Relaxed structures from a DFT study of the gas-phase insertion ZnCl2 + SiCl2 → Zn(SiCl3)Cl

They can include metastable forms and fragments. Learned potentials proposed many of the starting structures.

A free molecule (4 Cl, 1 Si and 1 Zn atoms, singlet), relaxed in ωB97X-D3(BJ):
6
pbc="F F F"
Zn 0.387 1.376 0.655
Cl 0.905 3.213 1.535
Cl -1.504 -1.695 0.851
Si -0.185 -0.66 -0.316
Cl 1.459 -1.843 -0.583
Cl -1.06 -0.391 -2.143

The reactants' complex (4 Cl, 1 Si and 1 Zn atoms, singlet), relaxed in ωB97X-D3(BJ):
6
pbc="F F F"
Zn -0.228 -0.728 0.528
Cl -0.752 -2.387 1.731
Cl 1.832 -0.175 -0.612
Cl -0.171 1.641 1.022
Si 0.489 1.554 -1.125
Cl -1.17 0.096 -1.544
